Relaxed surfaces of PtBr2F2 (C2/c)

Miller indices refer to the conventional cell with roughly a = 11.0 Å, b = 6.2 Å, c = 6.2 Å, beta = 100.5°. A slab's termination, or an adsorbate's site, needn't be the most stable one. Unless it was free, the lattice is the bulk crystal's, which may come from another functional.

A (100) slab (12 Br, 12 F and 6 Pt atoms), relaxed in r2SCAN+rVV10:
30
Lattice="6.2569 0 0 0 6.2298 0 0 0 27.8864" pbc="T T F"
Br 1.057 0.893 7.151
Br 4.186 5.337 7.151
F 3.921 2.186 7.389
F 0.793 4.044 7.389
Pt 3.113 0.842 8.524
Pt 6.242 5.388 8.524
F 2.334 2.226 9.64
F 5.462 4.004 9.64
Br 5.136 0.84 9.933
Br 2.008 5.39 9.933
Br 3.323 2.261 12.549
Br 0.194 3.969 12.549
F 6.166 0.899 12.819
F 3.038 5.33 12.819
Pt 5.364 2.266 13.943
Pt 2.235 3.963 13.943
F 4.561 0.899 15.067
F 1.433 5.33 15.067
Br 1.147 2.261 15.337
Br 4.276 3.969 15.337
Br 5.591 0.84 17.954
Br 2.463 5.39 17.954
F 2.137 2.226 18.247
F 5.265 4.004 18.247
Pt 1.357 0.842 19.362
Pt 4.485 5.388 19.362
F 0.549 2.186 20.497
F 3.677 4.044 20.497
Br 3.413 0.893 20.735
Br 0.284 5.337 20.735

A (310) slab (16 Br, 16 F and 8 Pt atoms), relaxed in r2SCAN+rVV10:
40
Lattice="6.2569 0 0 -0.8192 10.8093 0 0 0 27.8544" pbc="T T F"
F 3.96 1.357 7.242
Br 1.105 0.083 7.641
Br 3.409 9.357 8.512
Pt 3.148 0.722 8.878
F 2.355 2.47 9.167
F 0.004 8.35 9.363
Pt 5.456 10.077 9.693
Br 5.163 1.422 10.111
F 3.059 6.87 10.317
Br 0.226 5.561 10.725
Br 1.223 10.752 10.926
F 4.671 9.423 11.341
Br 3.359 4.056 11.557
Pt 2.267 6.214 11.956
F 1.46 7.951 12.282
F -0.051 3.005 12.446
Pt 5.397 4.742 12.772
Br 4.299 6.898 13.179
F 2.997 1.526 13.435
Br 0.163 0.215 13.855
Br 1.179 5.399 14
F 4.602 4.088 14.419
Br 2.481 9.525 14.675
Pt 2.201 0.872 15.083
F 1.393 2.609 15.408
F 5.319 8.472 15.572
Pt 4.512 10.209 15.899
Br 4.239 1.558 16.298
F 2.109 6.999 16.514
Br 5.556 5.671 16.928
Br 1.116 0.053 17.13
F 3.72 9.553 17.537
Br 2.436 4.192 17.743
Pt 1.324 6.346 18.161
F 0.519 8.073 18.491
F 5.243 3.144 18.688
Pt 4.451 4.891 18.977
Br 3.37 7.066 19.342
Br 0.237 5.531 20.214
F 3.639 4.256 20.612

A (110) slab (12 Br, 12 F and 6 Pt atoms), relaxed in r2SCAN+rVV10:
30
Lattice="6.2569 0 0 -0.8192 6.2626 0 0 0 30.0532" pbc="T T F"
F 5.03 0.26 7.242
Br 1.378 5.547 8.199
F 3.416 2.125 8.435
Pt 4.228 0.451 8.987
Br 0 1.634 9.736
Br 4.505 4.623 9.653
Pt 0.286 5.805 10.39
F 1.103 4.126 10.924
Br 3.133 0.714 11.172
F -0.51 5.999 12.147
F 3.855 3.481 12.563
Br 1.017 2.514 13.55
F 2.236 5.362 13.777
Pt 3.052 3.684 14.318
Br 4.149 1.594 14.99
Br 5.088 4.865 15.064
Pt -0.072 2.775 15.736
F 0.744 1.097 16.276
Br 1.964 3.946 16.503
F 5.382 2.978 17.49
F 3.49 0.46 17.906
Br -0.153 5.746 18.881
F 1.877 2.333 19.129
Pt 2.694 0.654 19.663
Br 2.98 4.825 20.318
Br 4.732 1.837 20.4
Pt 5.009 6.009 21.066
F -0.436 4.334 21.618
Br 1.602 0.912 21.854
F 4.207 6.2 22.812

A (100) slab (16 Br, 16 F and 8 Pt atoms), relaxed in r2SCAN+rVV10 with the first 12 atoms held:
40
Lattice="6.2569 0 0 0 6.2298 0 0 0 33.3195" pbc="T T F"
Pt 5.364 2.254 13.943
Pt 2.235 3.976 13.943
F 4.555 0.881 15.097
F 1.427 5.349 15.097
Br 1.165 2.255 15.343
Br 4.293 3.975 15.343
Br 5.614 0.86 17.976
Br 2.486 5.369 17.976
F 2.224 2.234 18.223
F 5.353 3.996 18.223
Pt 1.416 0.861 19.376
Pt 4.544 5.369 19.376
Br 1.004 0.891 7.17
Br 4.132 5.339 7.17
F 3.863 2.189 7.41
F 0.735 4.041 7.41
Pt 3.059 0.842 8.544
Pt 6.188 5.388 8.544
F 2.277 2.224 9.662
F 5.406 4.005 9.662
Br 5.085 0.843 9.949
Br 1.956 5.387 9.949
Br 3.319 2.269 12.556
Br 0.19 3.961 12.556
F 6.158 0.884 12.816
F 3.029 5.345 12.816
F 0.622 2.23 20.503
F 3.75 3.999 20.503
Br 3.461 0.846 20.764
Br 0.332 5.384 20.764
Br 1.695 2.272 23.37
Br 4.823 3.958 23.37
F 4.502 0.89 23.658
F 1.374 5.339 23.658
Pt 3.72 2.273 24.775
Pt 0.592 3.957 24.775
F 2.916 0.926 25.91
F 6.045 5.304 25.91
Br 5.776 2.224 26.15
Br 2.647 4.006 26.15
